Relaxed surfaces of Ti2N (P42/mnm)

Miller indices refer to the conventional cell with roughly a = 4.9 Å, c = 3.0 Å. A slab's termination, or an adsorbate's site, needn't be the most stable one. Unless it was free, the lattice is the bulk crystal's, which may come from another functional.

A (110) slab (6 N and 12 Ti atoms), relaxed in RPBE:
18
Lattice="3.0531 0 0 0 7.0521 0 0 0 24.6159" pbc="T T F"
Ti 0 0 7.485
N 0 3.526 8.71
N 1.527 0 8.796
Ti 1.527 2.132 8.784
Ti 1.527 4.92 8.784
Ti 0 0 10.211
Ti 0 3.526 10.886
N 0 0 12.308
Ti 1.527 1.432 12.308
N 1.527 3.526 12.308
Ti 1.527 5.62 12.308
Ti 0 3.526 13.73
Ti 0 0 14.405
N 1.527 0 15.82
Ti 1.527 2.132 15.832
Ti 1.527 4.92 15.832
N 0 3.526 15.906
Ti 0 0 17.131

A (110) slab with CO added as an adsorbate (1 C, 12 N, 1 O and 24 Ti atoms), relaxed in RPBE with the first 24 atoms held:
38
Lattice="6.1061 0 0 0 7.0521 0 0 0 24.6159" pbc="T T F"
Ti 0 0 6.235
Ti 3.053 0 6.235
N 1.527 0 7.546
N 4.58 0 7.546
Ti 1.527 2.132 7.534
Ti 4.58 2.132 7.534
N 0 3.526 7.46
N 3.053 3.526 7.46
Ti 1.527 4.92 7.534
Ti 4.58 4.92 7.534
Ti 0 0 8.961
Ti 3.053 0 8.961
Ti 0 3.526 9.636
Ti 3.053 3.526 9.636
N 0 0 11.058
N 3.053 0 11.058
Ti 1.527 1.432 11.058
Ti 4.58 1.432 11.058
N 1.527 3.526 11.058
N 4.58 3.526 11.058
Ti 1.527 5.62 11.058
Ti 4.58 5.62 11.058
Ti 0 3.526 12.48
Ti 3.053 3.526 12.48
Ti 3.093 7.022 13.172
Ti 6.066 7.022 13.172
N 1.527 0.044 14.475
Ti 1.526 2.146 14.508
Ti 4.58 2.104 14.524
Ti 4.579 4.891 14.523
N 3.073 3.488 14.626
N 6.086 3.488 14.626
N 4.58 7.015 14.699
Ti 1.527 4.928 14.764
Ti 0.141 0.009 15.959
Ti 2.913 0.009 15.959
C 1.526 5.508 16.67
O 1.526 6.606 17.464

A (110) slab with CO added as an adsorbate (1 C, 12 N, 1 O and 24 Ti atoms), relaxed in RPBE with the first 24 atoms held:
38
Lattice="6.1061 0 0 0 7.0521 0 0 0 24.6159" pbc="T T F"
Ti 0 0 6.235
Ti 3.053 0 6.235
N 1.527 0 7.546
N 4.58 0 7.546
Ti 1.527 2.132 7.534
Ti 4.58 2.132 7.534
N 0 3.526 7.46
N 3.053 3.526 7.46
Ti 1.527 4.92 7.534
Ti 4.58 4.92 7.534
Ti 0 0 8.961
Ti 3.053 0 8.961
Ti 0 3.526 9.636
Ti 3.053 3.526 9.636
N 0 0 11.058
N 3.053 0 11.058
Ti 1.527 1.432 11.058
Ti 4.58 1.432 11.058
N 1.527 3.526 11.058
N 4.58 3.526 11.058
Ti 1.527 5.62 11.058
Ti 4.58 5.62 11.058
Ti 0 3.526 12.48
Ti 3.053 3.526 12.48
Ti 3.068 0 13.156
Ti 6.094 -0.001 13.16
N 1.539 0.002 14.494
Ti 4.582 2.137 14.538
Ti 4.582 4.915 14.536
Ti 1.527 2.137 14.56
Ti 1.527 4.916 14.56
N 4.57 0 14.667
N 0.002 3.526 14.662
N 3.058 3.526 14.661
Ti 0.137 0 15.943
Ti 2.955 7.047 15.973
C 1.447 7.017 17.459
O 2.56 7.009 18.023

A (110) slab (12 N and 24 Ti atoms), relaxed in RPBE with the first 24 atoms held:
36
Lattice="6.1061 0 0 0 7.0521 0 0 0 24.6159" pbc="T T F"
Ti 0 0 6.235
Ti 3.053 0 6.235
N 1.527 0 7.546
N 4.58 0 7.546
Ti 1.527 2.132 7.534
Ti 4.58 2.132 7.534
N 0 3.526 7.46
N 3.053 3.526 7.46
Ti 1.527 4.92 7.534
Ti 4.58 4.92 7.534
Ti 0 0 8.961
Ti 3.053 0 8.961
Ti 0 3.526 9.636
Ti 3.053 3.526 9.636
N 0 0 11.058
N 3.053 0 11.058
Ti 1.527 1.432 11.058
Ti 4.58 1.432 11.058
N 1.527 3.526 11.058
N 4.58 3.526 11.058
Ti 1.527 5.62 11.058
Ti 4.58 5.62 11.058
Ti 0 3.526 12.48
Ti 3.053 3.526 12.48
Ti 0 7.051 13.155
Ti 3.054 7.051 13.155
N 4.58 -0.001 14.572
Ti 1.526 2.132 14.58
Ti 4.58 2.132 14.585
Ti 1.527 4.918 14.58
Ti 4.579 4.918 14.584
N 1.527 7.051 14.569
N 0 3.525 14.654
N 3.054 3.524 14.654
Ti 0.001 0.001 15.881
Ti 3.053 0.001 15.881
